Relaxed surfaces of Bi2In3O8 (Pm)

Miller indices refer to the conventional cell with roughly a = 11.6 Å, b = 6.5 Å, c = 5.5 Å, beta = 112.2°. A slab's termination, or an adsorbate's site, needn't be the most stable one. Unless it was free, the lattice is the bulk crystal's, which may come from another functional.

A (41-2) slab (20 Bi, 30 In and 80 O atoms), relaxed in r2SCAN with the first 54 atoms held:
130
Lattice="12.6865 0 0 2.8358 13.7425 0 0 0 27.0414" pbc="T T F"
In 10.643 6.958 11.326
In 4.265 6.891 11.458
O 11.19 1.844 11.608
O 8.703 3.63 11.571
Bi 14.084 8.784 11.798
O 4.721 1.936 11.863
Bi 7.356 1.947 11.895
In 12.094 12.263 11.918
O 2.178 3.416 11.963
O 10.15 8.877 12.058
O 12.691 7.179 12.171
O 3.609 8.913 12.158
O 6.171 7.327 12.325
In 10.643 3.806 12.46
In 4.265 3.942 12.519
O 8.703 0.445 12.718
O 2.178 0.859 12.883
O 7.48 12.608 12.879
O 14.048 12.598 12.85
Bi 7.555 5.803 13.062
O 10.262 5.828 13.131
In 5.682 9.252 13.1
Bi 3.685 12.681 13.081
O 3.696 5.869 13.245
O 12.691 4.175 13.252
In 10.643 0.875 13.515
O 6.171 4.159 13.465
In 4.265 0.807 13.646
O 14.025 9.503 13.797
O 11.538 11.289 13.76
Bi 1.398 2.7 13.987
In 12.094 6.179 14.107
O 7.557 9.595 14.052
Bi 10.192 9.606 14.084
O 10.15 2.794 14.247
O 5.014 11.074 14.152
O 3.609 2.83 14.347
O 12.691 1.095 14.36
O 6.171 1.243 14.514
In 13.478 11.465 14.649
In 7.101 11.601 14.708
O 11.538 8.103 14.906
O 1.361 6.514 15.039
O 7.48 6.525 15.068
O 5.014 8.518 15.072
In 5.682 3.169 15.289
Bi 3.685 6.598 15.27
Bi 10.391 13.462 15.251
O 13.097 13.487 15.32
O 2.841 11.834 15.441
O 6.532 13.527 15.434
In 13.478 8.534 15.704
O 9.007 11.818 15.654
In 7.101 8.466 15.835
O 8.07 0.284 7.33
O 2.957 5.696 7.962
In 8.245 2.096 8.105
O 7.967 4.064 8.273
O 14.896 13.315 8.414
O 4.43 11.059 8.499
O 11.623 11.064 8.519
Bi 4.31 4.263 8.694
O 10.276 2.471 8.836
In 2.772 7.439 8.849
Bi 13.665 11.265 8.985
In 10.807 12.987 9.068
O 2.805 3.08 9.34
In 4.191 12.901 9.286
O 4.664 7.944 9.618
O 8.602 9.71 9.626
Bi 11.428 1.046 9.733
In 9.295 4.521 9.717
O 11.503 8.003 9.738
O 2.098 9.208 9.663
O 7.493 1.195 9.924
Bi 7.35 8.132 9.933
O 0.813 1.066 10.101
In 10.666 9.835 10.082
O 12.861 13.13 10.055
O 6.119 13.382 10.11
In 4.249 9.974 10.218
O 8.725 6.519 10.412
O 11.183 4.887 10.63
O 4.706 4.968 10.664
In 2.82 1.6 10.811
O 2.192 6.752 10.822
O 10.272 11.884 10.795
Bi 7.532 11.883 10.86
Bi 13.565 4.961 11.047
O 12.941 10.446 11.009
O 3.615 11.828 11.102
O 6.231 10.081 11.187
O 1.327 3.519 15.901
O 11.491 5.361 16
Bi 4.232 10.346 16.204
Bi 10.207 3.508 16.308
O 4.867 4.88 16.264
O 7.552 3.485 16.369
O 2.784 8.689 16.393
O 12.946 10.441 16.443
In 14.898 13.708 16.457
O 6.661 10.506 16.58
O 9.077 8.855 16.677
In 13.525 5.451 16.93
O 1.413 0.483 17.063
O 11.583 1.972 17.076
O 4.951 2.217 17.116
In 7.1 5.545 17.084
O 7.487 0.444 17.23
Bi 10.455 7.231 17.223
Bi 3.509 0.599 17.356
O 6.299 7.397 17.44
O 9.168 5.638 17.463
In 8.507 10.819 17.468
O 13.034 7.468 17.55
O 2.877 6.113 17.683
In 0.836 2.426 17.782
In 6.986 2.397 18.098
O 14.509 12.582 18.142
Bi 4.142 4.171 18.231
In 2.261 7.948 18.346
O 7.488 12.95 18.294
O 13.226 4.263 18.54
Bi 13.257 11.059 18.496
O 2.822 2.129 18.598
O 6.217 4.322 18.671
O 9.813 11.319 18.907
In 9.517 13.288 19.029
O 2.073 9.734 19.165
O 6.873 1.345 19.824

A (42-1) slab (20 Bi, 30 In and 80 O atoms), relaxed in r2SCAN with the first 56 atoms held:
130
Lattice="12.6711 0 0 -2.3795 14.0387 0 0 0 27.9409" pbc="T T F"
Bi 1.502 1.933 11.338
Bi 0.263 8.776 11.521
Bi 3.767 10.679 12.13
Bi 4.958 3.512 12.25
O 9.417 1.677 12.739
In 4.618 0.068 12.827
O -0.031 1.62 12.775
O 3.102 1.699 12.766
O 6.983 12.776 12.799
In 7.781 0.125 12.872
In 11.013 0.132 12.904
O 6.179 1.618 12.872
In 3.374 7.052 12.912
O 8.139 8.5 12.898
O 10.091 12.603 12.873
O 0.681 12.68 12.852
O 11.052 5.297 13.011
O 8.217 5.484 12.99
O 1.849 5.557 12.955
In 6.554 7.075 12.957
In 9.76 7.106 12.977
O -1.268 8.448 12.969
O 4.972 8.501 12.998
O 1.872 8.573 12.987
O 3.833 12.686 12.974
O 4.98 5.579 13.353
Bi 9.487 3.701 13.483
Bi 8.248 10.545 13.666
Bi -0.919 12.447 14.275
Bi 0.272 5.28 14.395
O 4.677 0.505 14.945
O 4.731 3.445 14.885
O 7.954 3.388 14.92
O 11.088 3.467 14.912
O 7.785 0.332 15.019
O 11.046 0.41 14.998
In -0.068 1.837 14.972
In 3.095 1.893 15.017
In 6.327 1.901 15.05
O 1.493 3.387 15.018
O 3.453 10.268 15.044
O 1.527 0.416 15.12
O 3.531 7.253 15.135
O 9.834 7.325 15.101
In -1.312 8.82 15.057
In 1.868 8.844 15.103
In 5.074 8.874 15.122
O 6.717 10.216 15.114
O 0.286 10.27 15.143
O 9.857 10.342 15.133
O 6.366 7.066 15.157
O 0.294 7.348 15.499
Bi 4.801 5.47 15.628
Bi 3.562 12.313 15.811
Bi 9.446 0.177 16.42
Bi 8.257 7.049 16.541
Bi 9.926 4.296 7.493
O 10.862 2.581 8.285
O 4.943 2.019 8.581
O 1.819 4.755 8.595
O 4.918 4.859 8.648
O 7.644 1.722 8.684
In 0.108 3.49 8.731
O 8.234 4.68 8.662
O 11.381 5.174 8.652
In 3.315 3.302 8.798
In 6.494 3.448 8.828
O 1.572 2.028 9.112
Bi 6.157 0.167 9.151
Bi 4.979 6.84 9.396
Bi 9.498 1.686 10.188
O -0.86 11.209 10.348
O 8.554 11.279 10.309
O 5.51 14.008 10.648
O 10.878 0.038 10.71
O 5.187 10.995 10.677
In 10.179 12.445 10.702
O 2.265 13.919 10.664
In 8.125 5.315 10.765
In 1.784 5.351 10.752
In 11.276 5.367 10.829
O 6.449 6.642 10.837
O 3.45 6.674 10.785
O 0.222 6.75 10.821
In 6.85 12.227 10.754
In 0.715 12.416 10.765
O -0.913 13.948 10.778
O 3.074 3.557 10.915
O 0.206 3.791 10.863
O 6.624 3.768 10.892
O 9.687 6.692 10.869
O 2.071 10.763 10.931
O 9.681 3.795 11.232
O 3.142 5.15 16.904
O 6.35 5.192 16.996
O 5.313 12.323 16.997
O -0.096 2.303 17.066
O 9.411 5.085 17.088
O 0.006 5.188 17.055
In 6.692 10.75 17.141
O 3.217 2.237 17.215
O 6.275 2.174 17.183
In 7.868 3.548 17.211
In 1.558 3.554 17.212
In 11.013 3.616 17.191
In 0.479 10.73 17.235
In 9.75 10.873 17.207
O 8.142 12.289 17.194
O 9.448 2.143 17.285
O 1.864 8.616 17.349
O 5.121 9.242 17.252
O -0.956 8.957 17.375
O 8.3 9.422 17.5
O 2.418 11.36 17.489
O -1.187 11.779 17.62
Bi 0.092 7.207 17.689
Bi 4.737 2.22 18.606
Bi 3.571 9.104 18.582
In 3.086 5.563 18.972
O 7.956 6.902 19.024
In 6.248 5.711 19.099
O 4.478 7.084 19.117
In 9.442 5.461 19.23
O 11.36 6.615 19.246
O 1.582 4.08 19.296
O 4.702 4.232 19.346
O 7.73 4.163 19.268
O 1.33 6.757 19.341
O 11.003 4.004 19.378
Bi -0.065 5.091 20.248

A (42-1) slab (20 Bi, 30 In and 80 O atoms), relaxed in r2SCAN with the first 56 atoms held:
130
Lattice="12.6711 0 0 -2.3795 14.0387 0 0 0 27.9409" pbc="T T F"
Bi 1.502 1.933 11.338
Bi 0.263 8.776 11.521
Bi 3.767 10.679 12.13
Bi 4.958 3.512 12.25
O 9.417 1.677 12.739
In 4.618 0.068 12.827
O -0.031 1.62 12.775
O 3.102 1.699 12.766
O 6.983 12.776 12.799
In 7.781 0.125 12.872
In 11.013 0.132 12.904
O 6.179 1.618 12.872
In 3.374 7.052 12.912
O 8.139 8.5 12.898
O 10.091 12.603 12.873
O 0.681 12.68 12.852
O 11.052 5.297 13.011
O 8.217 5.484 12.99
O 1.849 5.557 12.955
In 6.554 7.075 12.957
In 9.76 7.106 12.977
O -1.268 8.448 12.969
O 4.972 8.501 12.998
O 1.872 8.573 12.987
O 3.833 12.686 12.974
O 4.98 5.579 13.353
Bi 9.487 3.701 13.483
Bi 8.248 10.545 13.666
Bi -0.919 12.447 14.275
Bi 0.272 5.28 14.395
O 4.677 0.505 14.945
O 4.731 3.445 14.885
O 7.954 3.388 14.92
O 11.088 3.467 14.912
O 7.785 0.332 15.019
O 11.046 0.41 14.998
In -0.068 1.837 14.972
In 3.095 1.893 15.017
In 6.327 1.901 15.05
O 1.493 3.387 15.018
O 3.453 10.268 15.044
O 1.527 0.416 15.12
O 3.531 7.253 15.135
O 9.834 7.325 15.101
In -1.312 8.82 15.057
In 1.868 8.844 15.103
In 5.074 8.874 15.122
O 6.717 10.216 15.114
O 0.286 10.27 15.143
O 9.857 10.342 15.133
O 6.366 7.066 15.157
O 0.294 7.348 15.499
Bi 4.801 5.47 15.628
Bi 3.562 12.313 15.811
Bi 9.446 0.177 16.42
Bi 8.257 7.049 16.541
Bi 9.924 4.291 7.496
O 10.858 2.578 8.298
O 4.954 2.02 8.591
O 1.822 4.754 8.594
O 4.919 4.859 8.647
O 11.382 5.173 8.646
O 7.664 1.733 8.689
In 0.111 3.491 8.731
O 8.233 4.692 8.66
In 3.319 3.302 8.8
In 6.499 3.453 8.832
O 1.574 2.028 9.109
Bi 6.164 0.166 9.164
Bi 4.979 6.841 9.395
Bi 9.495 1.689 10.191
O -0.864 11.2 10.35
O 8.554 11.282 10.328
O 5.153 11.041 10.64
O 10.865 0.027 10.699
In 10.187 12.444 10.708
O 2.269 13.909 10.663
O 5.511 14.026 10.651
In 8.126 5.32 10.766
In 1.786 5.351 10.752
In 11.279 5.367 10.827
O 6.451 6.648 10.834
O 3.451 6.673 10.784
O 0.225 6.752 10.815
In 6.839 12.225 10.756
In 0.716 12.404 10.766
O -0.911 13.946 10.774
O 3.073 3.556 10.914
O 0.205 3.794 10.86
O 6.63 3.771 10.894
O 9.691 6.694 10.87
O 2.059 10.749 10.933
O 9.683 3.796 11.223
O 3.157 5.175 16.927
O -0.003 5.17 17.031
O 6.382 5.206 16.98
O 5.23 12.191 17.016
O -0.065 2.297 17.065
O 9.448 5.085 17.066
O 3.203 2.208 17.181
O 6.306 2.153 17.173
O 9.444 2.16 17.24
In 1.585 3.564 17.219
In 7.875 3.557 17.209
In 11.024 3.581 17.182
In 6.67 10.654 17.161
In 9.741 10.705 17.245
O -1.059 8.89 17.344
O 5.032 9.235 17.265
O 8.277 9.163 17.286
In 0.414 10.646 17.25
O 1.748 8.715 17.355
O 8.16 12.02 17.462
O 2.413 11.271 17.612
Bi 0.06 7.169 17.686
O -1.22 11.677 17.713
Bi 3.391 9.505 18.487
Bi 4.732 2.092 18.568
O 8.021 6.878 18.823
In 3.181 5.537 19.025
In 6.275 5.641 19.132
In 9.508 5.455 19.192
O 4.735 4.049 19.265
O 1.636 4.076 19.301
O 7.797 4.181 19.298
O 11.374 6.62 19.282
O 1.346 6.728 19.281
O 11.069 3.996 19.363
O 4.646 6.886 19.402
Bi -0.006 5.077 20.25
